Relaxed structures from a DFT study of HfCp(NMe2)3 adsorbed on bare monoclinic WO3(001)

They can include metastable forms and reference structures, such as a clean host or a free molecule. Learned potentials proposed many of the starting structures, and made any amorphous part.

A slab (C11H23HfN3O96W32), relaxed in r2SCAN+rVV10 with the first 64 atoms held:
166
Lattice="10.4162 0 0 -0.0416 10.4161 0 0 0 40" pbc="T T F"
O 4.424 1.112 5
O 9.318 1.441 5.007
O 9.612 6.32 5
O 4.089 6.649 5.007
W 4.149 1.048 6.661
W 9.277 1.123 6.662
O 8.126 4.812 6.746
O 2.88 4.854 6.699
W 4.048 6.331 6.662
W 9.336 6.256 6.661
O 2.897 10.02 6.746
O 8.067 10.062 6.699
O 2.665 2.281 6.782
O 5.561 5.127 6.781
O 7.852 7.489 6.782
O 0.332 10.335 6.781
O 7.856 2.3 7.171
O 0.109 2.528 7.24
O 5.28 2.561 7.194
O 0.368 5.108 7.168
O 2.628 7.508 7.171
O 5.297 7.737 7.24
O 0.051 7.769 7.194
O 5.555 10.316 7.168
W 1.564 3.659 7.407
W 6.673 3.763 7.408
W 6.751 8.867 7.407
W 1.444 8.971 7.408
O 9.296 0.739 8.964
O 3.805 1.02 8.976
O 4.067 5.947 8.964
O 8.992 6.228 8.976
O 1.916 3.687 9.095
O 6.723 4.072 9.104
O 7.103 8.895 9.095
O 1.494 9.28 9.104
W 4.215 0.994 10.665
W 9.344 1.102 10.664
O 0.459 2.131 10.727
O 5.624 2.179 10.667
O 8.207 2.538 10.728
O 0.05 4.708 10.725
W 9.402 6.202 10.665
W 4.115 6.31 10.664
O 5.646 7.339 10.727
O 0.395 7.387 10.667
O 2.978 7.746 10.728
O 5.237 9.916 10.725
O 3.039 2.491 11.233
O 5.211 4.751 11.222
O 2.626 5.152 11.223
O 8.226 7.699 11.233
O -0.018 9.959 11.222
O 7.813 10.36 11.223
W 1.601 3.622 11.293
W 6.707 3.693 11.293
O 7.883 5.107 11.284
W 6.788 8.83 11.293
W 1.478 8.902 11.293
O 2.654 10.315 11.284
O 4.554 1.029 12.857
O 9.432 1.367 12.868
O 9.741 6.237 12.857
O 4.203 6.575 12.868
O 6.742 3.259 12.978
O 1.207 3.593 12.993
O 1.51 8.467 12.978
O 6.381 8.801 12.986
W 9.454 0.917 14.55
W 9.333 6.212 14.55
O 8.245 9.927 14.538
W 4.152 0.995 14.55
O 2.719 2.134 14.612
O 3.065 4.717 14.561
O 8.322 4.681 14.633
O 5.742 5.089 14.625
W 4.233 6.131 14.551
O 7.903 7.347 14.59
O 3.091 9.884 14.619
O 0.508 10.296 14.637
O 7.968 2.092 15.111
O 5.294 2.497 15.109
O 0.487 5.126 15.121
O 2.737 7.292 15.107
O 0.068 7.704 15.116
O 5.673 10.339 15.118
O 0.133 2.447 15.181
W 6.819 3.519 15.185
W 1.531 3.624 15.17
O 5.315 7.655 15.181
W 1.597 8.725 15.183
W 6.719 8.833 15.177
O 9.41 0.539 16.718
O 3.856 0.942 16.739
O 4.228 5.765 16.734
O 9.014 6.193 16.728
O 1.951 3.596 16.876
O 6.849 3.868 16.889
O 7.148 8.805 16.861
O 1.666 9.074 16.886
W 4.186 0.934 18.433
W 9.465 0.856 18.414
W 4.263 6.076 18.432
W 9.363 6.174 18.417
O 0.466 2.075 18.588
O 0.171 4.728 18.581
O 0.424 7.307 18.636
O 5.37 9.943 18.649
O 5.622 2.106 18.705
O 8.303 2.327 18.668
O 5.668 7.282 18.654
O 3.094 7.53 18.721
O 3.069 2.345 19.047
W 1.594 3.556 19.049
O 0.176 9.931 19.028
O 5.386 4.735 19.118
O 2.813 5.004 19.062
O 8.07 4.979 19.096
O 8.287 7.558 19.085
O 8.013 10.222 19.1
W 6.874 3.497 19.194
W 1.641 8.701 19.187
W 6.793 8.763 19.188
O 2.852 10.184 19.155
O 1.273 3.527 20.768
O 6.927 3.234 20.868
O 1.591 8.436 20.865
O 6.508 8.737 20.857
H 4.008 3.649 21.033
H 9.87 0.582 21.099
H 9.571 2.356 21.08
H 9.641 4.768 21.098
H 10.156 6.488 21.104
C 9.722 1.485 21.719
C 9.851 5.628 21.732
C 3.829 3.571 22.093
H 8.907 5.923 22.214
H 8.784 1.316 22.27
H 3.755 1.368 22.42
N 0.418 1.673 22.613
N 0.45 5.323 22.707
H 3.714 5.702 22.723
C 3.701 2.369 22.825
H 0.797 10.037 22.805
Hf 1.43 3.49 22.954
C 3.68 4.655 22.986
H 0.933 7.338 23.068
C 0.623 0.5 23.43
C 0.641 6.432 23.615
H 9.089 3.539 23.8
H 10.141 0.265 24.022
H 1.453 0.645 24.123
C 3.463 2.709 24.177
H 10.128 6.66 24.161
C 3.449 4.125 24.277
H 1.412 6.205 24.354
C 9.462 3.431 24.819
N 0.493 3.411 24.863
H 3.33 2.011 24.99
H 9.04 2.505 25.239
H 3.299 4.699 25.178
H 9.063 4.266 25.413
C 0.932 3.269 26.223
H 2.016 3.261 26.304
H 0.549 2.336 26.669
H 0.547 4.087 26.852

A slab (C11H23HfN3O96W32), relaxed in r2SCAN+rVV10 with the first 64 atoms held:
166
Lattice="10.4162 0 0 -0.0416 10.4161 0 0 0 40" pbc="T T F"
O 4.424 1.112 5
O 9.318 1.441 5.007
O 9.612 6.32 5
O 4.089 6.649 5.007
W 4.149 1.048 6.661
W 9.277 1.123 6.662
O 8.126 4.812 6.746
O 2.88 4.854 6.699
W 4.048 6.331 6.662
W 9.336 6.256 6.661
O 2.897 10.02 6.746
O 8.067 10.062 6.699
O 2.665 2.281 6.782
O 5.561 5.127 6.781
O 7.852 7.489 6.782
O 0.332 10.335 6.781
O 7.856 2.3 7.171
O 0.109 2.528 7.24
O 5.28 2.561 7.194
O 0.368 5.108 7.168
O 2.628 7.508 7.171
O 5.297 7.737 7.24
O 0.051 7.769 7.194
O 5.555 10.316 7.168
W 1.564 3.659 7.407
W 6.673 3.763 7.408
W 6.751 8.867 7.407
W 1.444 8.971 7.408
O 9.296 0.739 8.964
O 3.805 1.02 8.976
O 4.067 5.947 8.964
O 8.992 6.228 8.976
O 1.916 3.687 9.095
O 6.723 4.072 9.104
O 7.103 8.895 9.095
O 1.494 9.28 9.104
W 4.215 0.994 10.665
W 9.344 1.102 10.664
O 0.459 2.131 10.727
O 5.624 2.179 10.667
O 8.207 2.538 10.728
O 0.05 4.708 10.725
W 9.402 6.202 10.665
W 4.115 6.31 10.664
O 5.646 7.339 10.727
O 0.395 7.387 10.667
O 2.978 7.746 10.728
O 5.237 9.916 10.725
O 3.039 2.491 11.233
O 5.211 4.751 11.222
O 2.626 5.152 11.223
O 8.226 7.699 11.233
O -0.018 9.959 11.222
O 7.813 10.36 11.223
W 1.601 3.622 11.293
W 6.707 3.693 11.293
O 7.883 5.107 11.284
W 6.788 8.83 11.293
W 1.478 8.902 11.293
O 2.654 10.315 11.284
O 4.554 1.029 12.857
O 9.432 1.367 12.868
O 9.741 6.237 12.857
O 4.203 6.575 12.868
O 6.744 3.257 12.978
O 1.209 3.594 12.993
O 1.512 8.465 12.978
O 6.384 8.799 12.987
W 9.459 0.915 14.549
W 9.335 6.21 14.55
O 8.247 9.926 14.54
W 4.152 0.995 14.55
O 2.722 2.139 14.614
O 3.064 4.719 14.567
O 8.325 4.678 14.628
O 5.744 5.088 14.62
W 4.237 6.13 14.551
O 7.904 7.344 14.597
O 3.091 9.885 14.618
O 0.512 10.295 14.627
O 7.972 2.089 15.118
O 5.299 2.497 15.111
O 0.489 5.126 15.119
O 2.74 7.295 15.112
O 0.068 7.705 15.113
O 5.674 10.339 15.116
O 0.135 2.447 15.179
W 6.824 3.517 15.182
W 1.532 3.625 15.177
O 5.316 7.654 15.182
W 1.597 8.724 15.183
W 6.721 8.834 15.177
O 9.439 0.526 16.719
O 3.851 0.945 16.726
O 4.23 5.757 16.73
O 9.031 6.182 16.732
O 1.934 3.597 16.887
O 6.862 3.88 16.885
O 7.15 8.81 16.86
O 1.651 9.077 16.887
W 9.467 0.847 18.415
W 4.191 0.946 18.418
W 4.261 6.076 18.426
W 9.361 6.182 18.425
O 0.456 2.082 18.633
O 8.302 2.317 18.646
O 0.184 4.747 18.644
O 5.656 7.301 18.644
O 5.622 2.125 18.661
O 0.412 7.319 18.67
O 3.081 7.523 18.701
O 5.38 9.961 18.652
O 3.066 2.331 19.05
W 1.597 3.555 19.073
O 5.414 4.754 19.107
O 2.834 4.989 19.066
O 8.09 4.97 19.117
O 8.272 7.549 19.081
O 0.184 9.948 19.066
O 2.864 10.181 19.137
O 8.024 10.216 19.106
W 6.883 3.495 19.174
W 1.653 8.714 19.187
W 6.781 8.766 19.189
O 6.922 3.203 20.847
O 1.332 3.535 20.803
O 1.644 8.45 20.866
O 6.489 8.728 20.856
H 4.379 3.757 20.992
H 0.336 6.482 21.056
H 1.619 1.228 21.311
H 4.506 6.187 21.343
H 8.985 4.442 21.383
H 0.075 0.551 21.855
C 4.064 3.783 22.045
C -0.004 6.052 21.987
H 3.055 6.954 22.051
C 1.045 0.948 22.194
C 9.497 4.987 22.161
C 3.786 6.158 22.179
H 3.593 2.817 22.27
N 3.158 4.875 22.275
H 4.979 3.867 22.649
H 1.566 0.11 22.681
Hf 1.294 4.075 22.906
N 0.884 2.061 23.105
H 4.395 6.376 23.074
C 0.454 6.454 23.26
H 1.151 7.257 23.446
C 9.394 4.725 23.545
H 8.78 3.958 23.993
H 9.554 1.328 24.056
C 10.249 5.626 24.227
C 0.169 1.633 24.292
H 0.658 0.765 24.762
H 2.721 1.945 24.763
N 2.403 4.013 24.759
H 4.197 2.914 24.897
H 0.125 2.429 25.041
H 2.417 6.094 25.07
C 3.136 2.852 25.196
H 3.996 5.312 25.24
H -0.022 5.673 25.295
C 2.915 5.19 25.416
H 3.131 2.775 26.294
H 2.785 5.117 26.506

A slab (C11H23HfN3O96W32), relaxed in r2SCAN+rVV10 with the first 64 atoms held:
166
Lattice="10.4162 0 0 -0.0416 10.4161 0 0 0 40" pbc="T T F"
O 4.424 1.112 5
O 9.318 1.441 5.007
O 9.612 6.32 5
O 4.089 6.649 5.007
W 4.149 1.048 6.661
W 9.277 1.123 6.662
O 8.126 4.812 6.746
O 2.88 4.854 6.699
W 4.048 6.331 6.662
W 9.336 6.256 6.661
O 2.897 10.02 6.746
O 8.067 10.062 6.699
O 2.665 2.281 6.782
O 5.561 5.127 6.781
O 7.852 7.489 6.782
O 0.332 10.335 6.781
O 7.856 2.3 7.171
O 0.109 2.528 7.24
O 5.28 2.561 7.194
O 0.368 5.108 7.168
O 2.628 7.508 7.171
O 5.297 7.737 7.24
O 0.051 7.769 7.194
O 5.555 10.316 7.168
W 1.564 3.659 7.407
W 6.673 3.763 7.408
W 6.751 8.867 7.407
W 1.444 8.971 7.408
O 9.296 0.739 8.964
O 3.805 1.02 8.976
O 4.067 5.947 8.964
O 8.992 6.228 8.976
O 1.916 3.687 9.095
O 6.723 4.072 9.104
O 7.103 8.895 9.095
O 1.494 9.28 9.104
W 4.215 0.994 10.665
W 9.344 1.102 10.664
O 0.459 2.131 10.727
O 5.624 2.179 10.667
O 8.207 2.538 10.728
O 0.05 4.708 10.725
W 9.402 6.202 10.665
W 4.115 6.31 10.664
O 5.646 7.339 10.727
O 0.395 7.387 10.667
O 2.978 7.746 10.728
O 5.237 9.916 10.725
O 3.039 2.491 11.233
O 5.211 4.751 11.222
O 2.626 5.152 11.223
O 8.226 7.699 11.233
O -0.018 9.959 11.222
O 7.813 10.36 11.223
W 1.601 3.622 11.293
W 6.707 3.693 11.293
O 7.883 5.107 11.284
W 6.788 8.83 11.293
W 1.478 8.902 11.293
O 2.654 10.315 11.284
O 4.554 1.029 12.857
O 9.432 1.367 12.868
O 9.741 6.237 12.857
O 4.203 6.575 12.868
O 6.739 3.243 12.974
O 1.209 3.598 12.989
O 1.514 8.461 12.982
O 6.396 8.802 12.99
W 9.331 6.188 14.548
W 9.475 0.924 14.551
W 4.149 0.993 14.55
O 2.723 2.139 14.611
O 3.068 4.728 14.576
O 8.324 4.662 14.589
O 5.753 5.084 14.595
W 4.255 6.128 14.551
O 7.912 7.341 14.616
O 3.092 9.882 14.617
O 8.258 9.928 14.571
O 0.52 10.292 14.608
O 7.971 2.081 15.122
O 5.294 2.495 15.122
O 0.487 5.131 15.121
O 2.743 7.3 15.13
O 0.07 7.7 15.123
O 5.675 10.339 15.115
O 0.134 2.451 15.165
W 6.825 3.505 15.175
W 1.543 3.63 15.186
O 5.322 7.657 15.168
W 1.592 8.713 15.167
W 6.729 8.839 15.181
O 9.501 0.569 16.725
O 3.839 0.941 16.738
O 4.295 5.747 16.726
O 9.001 6.102 16.72
O 1.94 3.587 16.881
O 6.88 3.897 16.867
O 7.119 8.811 16.877
O 1.628 9.103 16.882
W 9.49 0.876 18.424
W 4.189 0.97 18.427
W 4.272 6.067 18.424
W 9.353 6.15 18.408
O 0.399 7.324 18.535
O 3.072 7.534 18.53
O 5.641 2.122 18.591
O 8.317 2.33 18.632
O 0.472 2.086 18.741
O 0.192 4.758 18.698
O 5.642 7.305 18.742
O 5.373 9.973 18.718
O 8.279 7.551 19.042
W 1.648 8.696 19.031
O 3.095 2.33 19.108
O 5.418 4.73 19.08
O 2.846 5.019 19.073
O 8.083 4.969 19.141
O 0.189 9.931 19.068
O 2.848 10.157 19.105
O 8.043 10.227 19.07
W 6.88 3.492 19.178
W 1.609 3.573 19.202
W 6.796 8.783 19.185
O 1.654 8.301 20.735
O 6.875 3.159 20.838
O 1.375 3.586 20.885
O 6.625 8.79 20.874
H 3.986 7.925 21.044
H 0.087 5.818 21.054
H 1.882 0.985 21.21
H 4.061 6.15 21.262
H 8.852 7.959 21.322
H 9.942 1.182 21.5
C 4.102 7.13 21.779
C 10.178 6.29 21.971
C 9.329 7.412 22.118
C 1.888 0.528 22.209
H 5.112 7.215 22.197
H 2.763 10.346 22.295
H 9.003 10.259 22.266
C 9.922 0.483 22.354
N 0.674 10.135 22.418
N 3.096 7.217 22.812
H 1.951 1.352 22.936
Hf 1.226 8.126 22.856
H 9.8 1.124 23.244
C 0.196 5.89 23.254
H 0.864 5.067 23.456
C 9.233 7.704 23.495
H 3.39 5.252 23.55
C 3.416 6.299 23.89
H 8.643 8.498 23.927
C 10.034 6.77 24.201
H 4.427 6.482 24.282
H 3.811 8.837 24.533
H 2.714 6.404 24.721
N 1.735 8.992 24.75
H 3.278 0.044 24.95
C 3.074 9.381 25.119
H 10.177 6.734 25.27
H 10.172 9.391 25.339
H 0.903 0.347 25.497
C 0.778 9.668 25.591
H 3.252 9.209 26.192
H 0.951 9.431 26.652

A slab (C11H23HfN3O96W32), relaxed in r2SCAN+rVV10 with the first 64 atoms held:
166
Lattice="10.4162 0 0 -0.0416 10.4161 0 0 0 40" pbc="T T F"
O 4.424 1.112 5
O 9.318 1.441 5.007
O 9.612 6.32 5
O 4.089 6.649 5.007
W 4.149 1.048 6.661
W 9.277 1.123 6.662
O 8.126 4.812 6.746
O 2.88 4.854 6.699
W 4.048 6.331 6.662
W 9.336 6.256 6.661
O 2.897 10.02 6.746
O 8.067 10.062 6.699
O 2.665 2.281 6.782
O 5.561 5.127 6.781
O 7.852 7.489 6.782
O 0.332 10.335 6.781
O 7.856 2.3 7.171
O 0.109 2.528 7.24
O 5.28 2.561 7.194
O 0.368 5.108 7.168
O 2.628 7.508 7.171
O 5.297 7.737 7.24
O 0.051 7.769 7.194
O 5.555 10.316 7.168
W 1.564 3.659 7.407
W 6.673 3.763 7.408
W 6.751 8.867 7.407
W 1.444 8.971 7.408
O 9.296 0.739 8.964
O 3.805 1.02 8.976
O 4.067 5.947 8.964
O 8.992 6.228 8.976
O 1.916 3.687 9.095
O 6.723 4.072 9.104
O 7.103 8.895 9.095
O 1.494 9.28 9.104
W 4.215 0.994 10.665
W 9.344 1.102 10.664
O 0.459 2.131 10.727
O 5.624 2.179 10.667
O 8.207 2.538 10.728
O 0.05 4.708 10.725
W 9.402 6.202 10.665
W 4.115 6.31 10.664
O 5.646 7.339 10.727
O 0.395 7.387 10.667
O 2.978 7.746 10.728
O 5.237 9.916 10.725
O 3.039 2.491 11.233
O 5.211 4.751 11.222
O 2.626 5.152 11.223
O 8.226 7.699 11.233
O -0.018 9.959 11.222
O 7.813 10.36 11.223
W 1.601 3.622 11.293
W 6.707 3.693 11.293
O 7.883 5.107 11.284
W 6.788 8.83 11.293
W 1.478 8.902 11.293
O 2.654 10.315 11.284
O 4.554 1.029 12.857
O 9.432 1.367 12.868
O 9.741 6.237 12.857
O 4.203 6.575 12.868
O 6.742 3.257 12.978
O 1.204 3.59 12.989
O 1.509 8.463 12.977
O 6.394 8.794 12.989
W 9.462 0.921 14.55
W 4.153 0.988 14.549
O 2.722 2.132 14.607
O 3.069 4.718 14.555
O 8.327 4.676 14.63
O 5.745 5.088 14.624
W 4.235 6.13 14.55
W 9.348 6.197 14.556
O 7.916 7.338 14.631
O 3.093 9.879 14.608
O 8.253 9.926 14.553
O 0.514 10.296 14.624
O 7.969 2.087 15.113
O 5.295 2.494 15.116
O 0.496 5.128 15.112
O 2.741 7.296 15.115
O 0.07 7.704 15.122
O 5.677 10.336 15.108
O 0.133 2.446 15.182
W 6.82 3.515 15.179
W 1.542 3.618 15.177
O 5.32 7.653 15.18
W 1.595 8.725 15.18
W 6.727 8.829 15.179
O 9.448 0.545 16.728
O 3.842 0.926 16.721
O 4.222 5.76 16.734
O 9.076 6.136 16.779
O 1.961 3.597 16.867
O 6.867 3.875 16.881
O 7.131 8.817 16.871
O 1.649 9.095 16.882
W 4.202 0.947 18.408
W 9.487 0.862 18.423
W 4.259 6.069 18.431
W 9.394 6.154 18.478
O 0.496 2.048 18.647
O 5.665 2.083 18.587
O 0.436 7.311 18.628
O 8.337 2.337 18.67
O 0.176 4.7 18.669
O 5.663 7.265 18.673
O 3.096 7.548 18.669
O 5.35 9.927 18.654
O 3.13 2.354 19.045
O 8.276 7.565 19.042
O 5.371 4.701 19.072
O 2.81 5.032 19.099
O 8.039 4.976 19.112
O 0.152 9.921 19.079
O 2.835 10.207 19.122
O 8.005 10.237 19.089
W 1.626 3.543 19.154
W 6.876 3.495 19.163
W 1.661 8.719 19.163
W 6.801 8.768 19.17
O 6.852 3.17 20.827
O 1.374 3.479 20.832
O 1.66 8.434 20.836
O 6.526 8.746 20.842
H 0.628 6.015 20.952
C 10.066 6.06 21.408
H 9.55 3.909 21.699
H 9.751 8.246 21.664
C 9.407 7.239 21.843
C 9.303 4.947 21.865
H 2.99 5.526 21.988
C 8.248 6.858 22.55
C 8.176 5.443 22.551
H 2.377 7.042 22.68
C 2.744 6.045 22.93
H 7.395 4.843 22.992
H 7.523 7.529 22.984
H 2.493 3.397 23.158
H 3.684 6.156 23.491
N 1.769 5.302 23.695
H 9.232 9.2 23.688
Hf 10.246 5.997 23.891
C 2.258 3.992 24.052
H 0.418 9.841 24.089
H 9.511 3.125 24.181
C 10.017 9.194 24.441
H 1.522 3.449 24.647
H 3.182 4.068 24.646
N 0.069 7.851 24.697
C 9.195 3.446 25.178
H 8.116 3.249 25.263
N 9.505 4.843 25.404
H 9.613 9.649 25.356
H 1.927 8.449 25.527
C 1.043 7.847 25.781
H 9.706 2.8 25.907
H 1.39 6.831 25.996
C 9.051 5.282 26.705
H 0.612 8.258 26.705
H 7.967 5.139 26.822
H 9.27 6.341 26.852
H 9.54 4.716 27.511

A slab (C11H23HfN3O96W32), relaxed in r2SCAN+rVV10 with the first 64 atoms held:
166
Lattice="10.4162 0 0 -0.0416 10.4161 0 0 0 40" pbc="T T F"
O 4.424 1.112 5
O 9.318 1.441 5.007
O 9.612 6.32 5
O 4.089 6.649 5.007
W 4.149 1.048 6.661
W 9.277 1.123 6.662
O 8.126 4.812 6.746
O 2.88 4.854 6.699
W 4.048 6.331 6.662
W 9.336 6.256 6.661
O 2.897 10.02 6.746
O 8.067 10.062 6.699
O 2.665 2.281 6.782
O 5.561 5.127 6.781
O 7.852 7.489 6.782
O 0.332 10.335 6.781
O 7.856 2.3 7.171
O 0.109 2.528 7.24
O 5.28 2.561 7.194
O 0.368 5.108 7.168
O 2.628 7.508 7.171
O 5.297 7.737 7.24
O 0.051 7.769 7.194
O 5.555 10.316 7.168
W 1.564 3.659 7.407
W 6.673 3.763 7.408
W 6.751 8.867 7.407
W 1.444 8.971 7.408
O 9.296 0.739 8.964
O 3.805 1.02 8.976
O 4.067 5.947 8.964
O 8.992 6.228 8.976
O 1.916 3.687 9.095
O 6.723 4.072 9.104
O 7.103 8.895 9.095
O 1.494 9.28 9.104
W 4.215 0.994 10.665
W 9.344 1.102 10.664
O 0.459 2.131 10.727
O 5.624 2.179 10.667
O 8.207 2.538 10.728
O 0.05 4.708 10.725
W 9.402 6.202 10.665
W 4.115 6.31 10.664
O 5.646 7.339 10.727
O 0.395 7.387 10.667
O 2.978 7.746 10.728
O 5.237 9.916 10.725
O 3.039 2.491 11.233
O 5.211 4.751 11.222
O 2.626 5.152 11.223
O 8.226 7.699 11.233
O -0.018 9.959 11.222
O 7.813 10.36 11.223
W 1.601 3.622 11.293
W 6.707 3.693 11.293
O 7.883 5.107 11.284
W 6.788 8.83 11.293
W 1.478 8.902 11.293
O 2.654 10.315 11.284
O 4.554 1.029 12.857
O 9.432 1.367 12.868
O 9.741 6.237 12.857
O 4.203 6.575 12.868
O 6.743 3.257 12.977
O 1.206 3.593 12.993
O 1.511 8.465 12.977
O 6.38 8.801 12.985
W 9.455 0.914 14.549
O 8.245 9.926 14.535
W 4.152 0.995 14.551
O 2.72 2.136 14.61
O 3.063 4.719 14.56
O 8.322 4.681 14.632
O 5.742 5.088 14.622
W 4.235 6.13 14.552
W 9.332 6.213 14.55
O 7.902 7.347 14.586
O 3.091 9.884 14.619
O 0.51 10.295 14.628
O 7.971 2.091 15.114
O 5.296 2.497 15.107
O 0.487 5.124 15.123
O 2.739 7.295 15.113
O 0.069 7.704 15.114
O 5.674 10.339 15.119
O 0.136 2.446 15.181
W 6.821 3.518 15.186
W 1.531 3.624 15.17
O 5.315 7.654 15.179
W 1.597 8.726 15.185
W 6.72 8.833 15.177
O 9.422 0.527 16.712
O 3.854 0.944 16.735
O 4.232 5.761 16.729
O 9.012 6.197 16.725
O 1.954 3.594 16.877
O 6.85 3.866 16.89
O 7.151 8.8 16.859
O 1.653 9.085 16.887
W 4.189 0.931 18.429
W 9.462 0.853 18.407
W 4.259 6.079 18.426
W 9.361 6.174 18.415
O 0.459 2.086 18.58
O 0.185 4.741 18.577
O 0.408 7.328 18.636
O 5.378 9.948 18.644
O 5.618 2.111 18.706
O 8.298 2.315 18.674
O 5.657 7.29 18.657
O 3.08 7.525 18.701
W 1.597 3.552 19.036
O 3.065 2.339 19.05
O 5.393 4.744 19.12
O 2.821 4.996 19.061
O 8.08 4.967 19.092
O 8.274 7.544 19.095
O 0.182 9.958 19.074
O 8.021 10.21 19.092
W 6.869 3.497 19.198
W 1.638 8.703 19.189
W 6.79 8.759 19.192
O 2.861 10.179 19.157
O 1.272 3.519 20.765
O 6.924 3.238 20.874
O 1.612 8.416 20.866
O 6.509 8.747 20.863
H 9.694 4.865 21.047
H 4.038 3.964 21.111
H 9.587 0.651 21.191
H 9.453 2.442 21.246
H 10.243 6.566 21.191
C 9.891 5.678 21.746
C 9.616 1.541 21.839
H 3.824 1.472 22.071
C 3.841 3.698 22.139
H 8.929 5.952 22.204
H 8.76 1.434 22.522
H 0.788 9.95 22.451
N 0.449 1.59 22.555
C 3.732 2.383 22.645
N 0.438 5.271 22.747
Hf 1.429 3.487 22.895
H 3.643 5.68 23.13
C 0.737 0.333 23.198
C 3.636 4.602 23.205
H 0.94 7.247 23.294
C 0.596 6.308 23.749
H 1.664 0.384 23.766
H 9.017 3.82 23.79
H 10.338 0.044 23.881
C 3.456 2.47 24.026
H 10.06 6.515 24.261
C 3.386 3.844 24.376
H 1.32 6.011 24.512
H 3.338 1.635 24.699
N 0.348 3.12 24.735
C 9.329 3.312 24.703
H 8.796 2.351 24.768
H 3.192 4.241 25.361
H 9.005 3.915 25.562
H 0.326 1.37 25.912
C 0.718 2.4 25.926
H 1.797 2.352 26.049
H 0.288 2.882 26.815

A slab (C11H23HfN3O96W32), relaxed in r2SCAN+rVV10 with the first 64 atoms held:
166
Lattice="10.4162 0 0 -0.0416 10.4161 0 0 0 40" pbc="T T F"
O 4.424 1.112 5
O 9.318 1.441 5.007
O 9.612 6.32 5
O 4.089 6.649 5.007
W 4.149 1.048 6.661
W 9.277 1.123 6.662
O 8.126 4.812 6.746
O 2.88 4.854 6.699
W 4.048 6.331 6.662
W 9.336 6.256 6.661
O 2.897 10.02 6.746
O 8.067 10.062 6.699
O 2.665 2.281 6.782
O 5.561 5.127 6.781
O 7.852 7.489 6.782
O 0.332 10.335 6.781
O 7.856 2.3 7.171
O 0.109 2.528 7.24
O 5.28 2.561 7.194
O 0.368 5.108 7.168
O 2.628 7.508 7.171
O 5.297 7.737 7.24
O 0.051 7.769 7.194
O 5.555 10.316 7.168
W 1.564 3.659 7.407
W 6.673 3.763 7.408
W 6.751 8.867 7.407
W 1.444 8.971 7.408
O 9.296 0.739 8.964
O 3.805 1.02 8.976
O 4.067 5.947 8.964
O 8.992 6.228 8.976
O 1.916 3.687 9.095
O 6.723 4.072 9.104
O 7.103 8.895 9.095
O 1.494 9.28 9.104
W 4.215 0.994 10.665
W 9.344 1.102 10.664
O 0.459 2.131 10.727
O 5.624 2.179 10.667
O 8.207 2.538 10.728
O 0.05 4.708 10.725
W 9.402 6.202 10.665
W 4.115 6.31 10.664
O 5.646 7.339 10.727
O 0.395 7.387 10.667
O 2.978 7.746 10.728
O 5.237 9.916 10.725
O 3.039 2.491 11.233
O 5.211 4.751 11.222
O 2.626 5.152 11.223
O 8.226 7.699 11.233
O -0.018 9.959 11.222
O 7.813 10.36 11.223
W 1.601 3.622 11.293
W 6.707 3.693 11.293
O 7.883 5.107 11.284
W 6.788 8.83 11.293
W 1.478 8.902 11.293
O 2.654 10.315 11.284
O 4.554 1.029 12.857
O 9.432 1.367 12.868
O 9.741 6.237 12.857
O 4.203 6.575 12.868
O 6.744 3.256 12.977
O 1.211 3.593 12.993
O 1.511 8.464 12.976
O 6.385 8.8 12.986
O 8.25 9.927 14.543
W 9.461 0.916 14.55
W 4.153 0.993 14.552
O 2.723 2.139 14.618
O 3.066 4.719 14.569
O 8.326 4.678 14.625
O 5.745 5.088 14.618
W 4.238 6.131 14.552
W 9.336 6.209 14.55
O 7.906 7.344 14.598
O 3.092 9.884 14.615
O 0.515 10.297 14.624
O 7.973 2.09 15.117
O 5.299 2.497 15.112
O 0.492 5.127 15.116
O 2.74 7.296 15.111
O 0.069 7.707 15.112
O 5.676 10.34 15.116
O 0.137 2.449 15.178
W 6.824 3.517 15.18
W 1.535 3.625 15.181
O 5.318 7.655 15.179
W 1.597 8.725 15.185
W 6.724 8.834 15.179
O 9.45 0.531 16.718
O 3.849 0.936 16.728
O 4.23 5.767 16.727
O 9.041 6.181 16.729
O 1.933 3.599 16.892
O 6.861 3.883 16.881
O 7.15 8.808 16.862
O 1.651 9.08 16.888
W 4.194 0.939 18.419
W 9.471 0.853 18.415
W 4.261 6.084 18.424
W 9.367 6.177 18.423
O 0.461 2.087 18.646
O 8.305 2.32 18.637
O 5.624 2.123 18.651
O 0.19 4.749 18.651
O 0.414 7.323 18.675
O 5.658 7.298 18.656
O 3.083 7.529 18.701
O 5.383 9.959 18.652
O 3.075 2.34 19.054
W 1.608 3.555 19.082
O 5.407 4.748 19.098
O 2.833 5 19.073
O 8.088 4.971 19.102
O 8.276 7.549 19.081
O 0.187 9.954 19.075
O 2.864 10.187 19.143
O 8.029 10.218 19.104
W 6.88 3.495 19.161
W 1.648 8.716 19.195
W 6.793 8.766 19.194
O 6.919 3.207 20.836
O 1.337 3.54 20.815
O 1.646 8.449 20.875
O 6.503 8.734 20.862
H 4.453 3.858 21.018
H 0.314 6.506 21.057
H 1.607 1.239 21.339
H 9.008 4.415 21.275
H 4.481 6.248 21.442
H 0.165 0.46 22.011
C 10.364 6.051 21.966
C 4.101 3.806 22.053
C 9.471 4.959 22.083
H 3.642 2.823 22.207
H 3.013 6.956 22.168
C 1.121 0.943 22.268
N 3.159 4.87 22.305
C 3.762 6.173 22.272
H 1.744 0.169 22.74
H 4.984 3.884 22.701
Hf 1.246 4.08 22.902
N 0.932 2.074 23.156
H 4.352 6.357 23.183
C 0.341 6.44 23.263
C 9.314 4.669 23.455
H 1.009 7.257 23.491
H 8.703 3.877 23.862
H 9.728 1.2 24.205
C 10.118 5.577 24.188
C 0.303 1.638 24.39
H 2.97 2.159 24.595
N 2.381 4.167 24.733
H 0.907 0.87 24.897
H 4.293 3.292 24.956
H 0.182 2.469 25.091
C 3.23 3.067 25.137
H 2.15 6.213 25.172
H 10.217 5.608 25.263
H 3.8 5.6 25.357
C 2.735 5.351 25.481
H 3.128 2.88 26.216
H 2.576 5.19 26.558
